Relaxed structures: I41/amd Sn(110) on P4/mbm V3B2(100)

5 cells of Sn(110) on 4 of V3B2(100), with [1-1-3] along [01-1]; the film is strained by +3.3% and +0.8% in the plane and −1.4% along its normal. The learned potential PET-MAD placed the film on the substrate, for up to three pairs of terminations. DFT then relaxed up to 6 Å on each side of the interface, with the rest of the substrate held and the rest of the film rigid, and the same atoms of each slab alone.

The interface (B32Sn30V48), relaxed in r2SCAN+rVV10:
110
Lattice="3.0025 5.6981 0 -9.0076 5.6981 0 0 0 35.84" pbc="T T F"
B -3.003 2.272 7.01
B 0 2.272 7.01
B -6.005 7.971 7.01
B -3.003 7.97 7.01
V -4.505 3.751 7.234
V -1.502 3.751 7.234
V 1.5 3.751 7.234
V -4.505 9.449 7.234
V -1.503 0.983 7.929
V -7.508 6.681 7.929
V -4.505 6.681 7.929
V -1.503 6.681 7.929
B -6.004 5.019 8.351
B -3.002 5.019 8.351
B 0.001 5.019 8.351
B -6.004 10.716 8.351
V -3.002 2.848 9.043
V 0.001 2.848 9.043
V -6.005 8.546 9.043
V -3.002 8.546 9.043
B -0.001 0.637 9.579
B -6.006 6.335 9.579
B -3.003 6.335 9.579
B -0.001 6.335 9.579
V -4.503 4.699 10.027
V -1.501 4.699 10.027
V 1.502 4.699 10.027
V -4.503 10.397 10.027
V -1.501 1.827 10.824
V -7.506 7.525 10.824
V -4.504 7.525 10.824
V -1.501 7.525 10.824
B -3.002 3.487 11.213
B 0 3.487 11.213
B -6.005 9.185 11.213
B -3.002 9.185 11.213
V 0 0.004 11.832
V -6.005 5.702 11.832
V -3.002 5.703 11.832
V 0 5.702 11.832
B -3.001 2.217 12.472
B 0.001 2.217 12.472
B -6.003 7.915 12.473
B -3.002 7.915 12.473
V -4.503 3.864 12.855
V -1.499 3.863 12.853
V 1.503 3.864 12.855
V -4.502 9.561 12.855
V -1.499 1.007 13.647
V -7.504 6.707 13.649
V -4.502 6.707 13.65
V -1.499 6.705 13.65
B -6.004 5.062 14.054
B -2.999 5.063 14.051
B 0.005 5.062 14.051
B -6.002 10.761 14.054
V -2.999 2.837 14.679
V 0.003 2.837 14.682
V -6.003 8.536 14.683
V -3 8.538 14.685
B 0.002 0.642 15.317
B -6.002 6.343 15.313
B -2.999 6.344 15.313
B 0.003 6.343 15.312
V -4.502 4.726 15.716
V -1.498 4.729 15.713
V 1.504 4.726 15.72
V -4.503 10.428 15.719
V -1.498 1.836 16.438
V -7.501 7.536 16.441
V -4.498 7.535 16.448
V -1.494 7.537 16.442
B -2.996 3.516 16.764
B 0.004 3.517 16.776
B -6.003 9.215 16.778
B -3 9.218 16.784
V -6.017 5.804 17.535
V -2.994 5.79 17.529
V 0.037 5.789 17.533
V -0.006 0.111 17.566
Sn -1.496 3.745 18.617
Sn -4.498 3.823 18.637
Sn 1.51 3.774 18.645
Sn -4.503 9.496 18.647
Sn -1.464 6.876 19.552
Sn -7.495 6.848 19.695
Sn -4.496 6.825 19.652
Sn -1.494 1.019 19.847
Sn -6.26 4.119 21.897
Sn -0.857 3.164 22.058
Sn -1.834 5.977 22.258
Sn -4.583 7.309 22.583
Sn -7.546 6.716 22.716
Sn 1.501 5.49 22.807
Sn -3.693 3.286 23.017
Sn -1.101 2.108 24.941
Sn -4.104 5.527 24.941
Sn -1.101 6.667 24.941
Sn -7.106 8.946 24.941
Sn -4.104 10.085 24.941
Sn -2.614 3.814 27.035
Sn 0.388 4.954 27.035
Sn -8.619 6.093 27.035
Sn -5.617 7.233 27.035
Sn -2.614 8.372 27.035
Sn 0.428 2.67 28.962
Sn -5.578 4.95 28.962
Sn -2.575 6.089 28.962
Sn 0.428 7.229 28.962
Sn -5.577 9.508 28.962

The strained slab of I41/amd Sn(110) alone (Sn30), relaxed in r2SCAN+rVV10:
30
Lattice="3.0025 5.6981 0 -9.0076 5.6981 0 0 0 23.04" pbc="T T F"
Sn -0.063 0.366 6.431
Sn -3.066 3.785 6.434
Sn -0.064 4.926 6.43
Sn -6.069 7.203 6.432
Sn -3.065 8.344 6.429
Sn -2.326 1.548 8.279
Sn 0.675 2.69 8.278
Sn -5.33 4.967 8.28
Sn -2.327 6.109 8.278
Sn -5.329 9.526 8.278
Sn -4.231 3.215 10.536
Sn -1.229 4.355 10.535
Sn 1.774 5.494 10.535
Sn -7.234 6.634 10.535
Sn -4.231 7.773 10.534
Sn -0.787 2.074 12.515
Sn -6.792 4.353 12.515
Sn -3.79 5.492 12.515
Sn -0.787 6.632 12.515
Sn -6.792 8.911 12.515
Sn -2.3 3.779 14.609
Sn 0.702 4.919 14.609
Sn -8.305 6.058 14.609
Sn -5.303 7.198 14.609
Sn -2.3 8.338 14.609
Sn -2.261 1.496 16.536
Sn 0.741 2.636 16.536
Sn -5.264 4.915 16.536
Sn -2.261 6.054 16.536
Sn -5.264 9.473 16.536

The interface (B32Sn30V48), relaxed in r2SCAN+rVV10:
110
Lattice="3.0025 5.6981 0 -9.0076 5.6981 0 0 0 35.84" pbc="T T F"
V -7.506 6.585 7.135
V -4.503 6.585 7.135
V -1.501 6.585 7.135
V 1.502 6.585 7.135
B -6.005 5.132 7.505
B -3.003 5.132 7.505
B 0 5.132 7.505
B -6.005 10.83 7.505
V -3.001 2.876 7.889
V 0.001 2.876 7.889
V -6.004 8.574 7.889
V -3.001 8.574 7.889
B 0.001 0.696 8.682
B -6.005 6.394 8.682
B -3.002 6.394 8.682
B 0.001 6.394 8.682
V -4.503 4.691 9.05
V -1.501 4.691 9.05
V 1.502 4.691 9.05
V -4.503 10.389 9.05
V -1.5 1.856 9.839
V -7.505 7.554 9.839
V -4.503 7.554 9.839
V -1.5 7.554 9.839
B -3.002 3.481 10.199
B 0 3.481 10.199
B -6.005 9.18 10.199
B -3.002 9.18 10.199
V 0 0.006 10.872
V -6.005 5.705 10.872
V -3.002 5.705 10.872
V 0 5.705 10.872
B -3.002 2.221 11.479
B 0 2.221 11.479
B -6.005 7.919 11.479
B -3.002 7.919 11.479
V -4.503 3.864 11.861
V -1.501 3.864 11.861
V 1.502 3.864 11.861
V -4.503 9.562 11.861
V -1.501 1.015 12.693
V -7.505 6.713 12.695
V -4.504 6.714 12.696
V -1.503 6.713 12.693
B -6.005 5.067 13.072
B -3.005 5.067 13.07
B 0 5.064 13.068
B -6.004 10.763 13.069
V -3.006 2.854 13.69
V 0.001 2.851 13.693
V -6.006 8.55 13.694
V -3.005 8.552 13.694
B 0.001 0.626 14.337
B -6.005 6.327 14.344
B -3.004 6.326 14.344
B -0.002 6.324 14.335
V -4.506 4.696 14.708
V -1.504 4.693 14.704
V 1.502 4.692 14.706
V -4.504 10.391 14.71
V -1.503 1.839 15.508
V -7.507 7.534 15.535
V -4.505 7.535 15.537
V -1.502 7.538 15.522
B -3.005 3.533 15.887
B 0.001 3.522 15.888
B -6.003 9.22 15.897
B -3.005 9.233 15.896
V -6 5.688 16.581
V -2.999 5.686 16.587
V -0.023 5.68 16.555
V -5.995 11.375 16.558
B -2.987 2.286 17.069
B -0.017 2.269 17.078
B -6.012 7.982 17.101
B -3.005 7.992 17.08
V -1.495 3.844 17.488
V 1.502 3.841 17.512
V -4.506 3.858 17.517
V -4.505 9.56 17.523
Sn 1.484 6.655 18.552
Sn -7.522 6.758 18.622
Sn -4.5 6.839 18.614
Sn -1.484 6.882 18.569
Sn -2.993 4.218 19.84
Sn 0.087 3.7 19.9
Sn -5.977 4.151 20.006
Sn -5.939 9.487 20.059
Sn -1.467 1.669 21.37
Sn -1.534 6.209 21.489
Sn -5.946 6.795 21.607
Sn -8.554 5.576 22.634
Sn -3.374 8.175 22.557
Sn -3.373 3.48 22.765
Sn 0.488 4.484 22.803
Sn 0.045 2.282 24.717
Sn -5.96 4.561 24.717
Sn -2.958 5.701 24.717
Sn 0.045 6.84 24.717
Sn -5.96 9.119 24.717
Sn -4.471 2.848 26.812
Sn -1.468 3.987 26.812
Sn 1.534 5.127 26.812
Sn -7.473 6.267 26.812
Sn -4.471 7.406 26.812
Sn -1.429 1.704 28.739
Sn -4.431 5.123 28.739
Sn -1.429 6.263 28.739
Sn -7.434 8.542 28.739
Sn -4.431 9.681 28.739

The interface (B32Sn30V48), relaxed in r2SCAN+rVV10:
110
Lattice="3.0025 5.6981 0 -9.0076 5.6981 0 0 0 35.84" pbc="T T F"
V 0.001 0.188 6.743
V -6.004 5.886 6.743
V -3.002 5.886 6.743
V 0.001 5.886 6.743
B -3.004 2.226 7.432
B -0.002 2.226 7.432
B -6.007 7.924 7.432
B -3.004 7.924 7.432
V -4.505 3.823 7.713
V -1.502 3.823 7.713
V 1.5 3.823 7.713
V -4.505 9.521 7.713
V -1.502 0.963 8.475
V -7.507 6.661 8.475
V -4.504 6.661 8.475
V -1.502 6.661 8.475
B -6.006 5.029 8.842
B -3.003 5.029 8.842
B -0.001 5.029 8.842
B -6.006 10.727 8.842
V -3.003 2.857 9.525
V 0 2.857 9.525
V -6.005 8.555 9.525
V -3.002 8.555 9.525
B 0 0.626 10.144
B -6.005 6.324 10.144
B -3.003 6.324 10.144
B 0 6.324 10.144
V -4.503 4.685 10.534
V -1.501 4.685 10.534
V 1.502 4.685 10.534
V -4.503 10.383 10.534
V -1.501 1.834 11.346
V -7.506 7.532 11.346
V -4.504 7.532 11.346
V -1.501 7.532 11.346
B -3.003 3.483 11.723
B -0.001 3.483 11.723
B -6.006 9.182 11.723
B -3.003 9.182 11.723
V -6.009 5.692 12.358
V -3.004 5.689 12.361
V -0.001 5.692 12.367
V 3 5.694 12.364
B -3.001 2.222 12.992
B -0.001 2.222 12.989
B -6.008 7.918 12.983
B -3.003 7.912 12.974
V -4.504 3.874 13.375
V -1.5 3.875 13.377
V 1.502 3.878 13.379
V -4.505 9.575 13.38
V -1.5 1.014 14.191
V -7.506 6.712 14.181
V -4.506 6.705 14.17
V -1.5 6.707 14.181
B -6.01 5.073 14.582
B -3.009 5.058 14.6
B 0.002 5.066 14.608
B -6 10.766 14.605
V -3.007 2.84 15.22
V -0.004 2.846 15.207
V -6.004 8.539 15.191
V -3.003 8.522 15.161
B 0.001 0.669 15.818
B -6.004 6.365 15.824
B -3.005 6.356 15.806
B -0.003 6.365 15.828
V -4.543 4.703 16.196
V -1.506 4.695 16.2
V 1.506 4.697 16.21
V -4.468 10.406 16.22
V -1.497 1.85 17.042
V -4.498 7.547 16.989
V -1.515 7.545 17.022
V -7.513 7.556 17.016
B -2.996 9.141 17.186
B -3.012 3.438 17.315
B -0.01 3.426 17.303
B -6.005 9.143 17.264
Sn -3.14 5.569 18.414
Sn -5.884 11.258 18.424
Sn -0.015 5.523 18.517
Sn -5.994 7.624 19.327
Sn -3.006 8.684 19.416
Sn -3.005 2.578 19.632
Sn 0.041 2.731 19.689
Sn -6.013 9.992 21.131
Sn -6.105 5.346 21.226
Sn -3.17 6.347 21.355
Sn -1.405 4.869 23.146
Sn 1.457 5.894 23.073
Sn -4.509 3.739 23.215
Sn -7.626 7.097 23.197
Sn -4.584 8.261 23.21
Sn -1.508 2.552 25.168
Sn 1.494 3.692 25.168
Sn -7.514 4.831 25.168
Sn -4.511 5.971 25.168
Sn -1.509 7.111 25.168
Sn -0.019 0.839 27.262
Sn -3.022 4.258 27.262
Sn -0.019 5.397 27.262
Sn -6.024 7.677 27.262
Sn -3.022 8.816 27.262
Sn -2.982 1.974 29.189
Sn 0.02 3.114 29.189
Sn -5.985 5.393 29.189
Sn -2.982 6.533 29.189
Sn -5.985 9.952 29.189
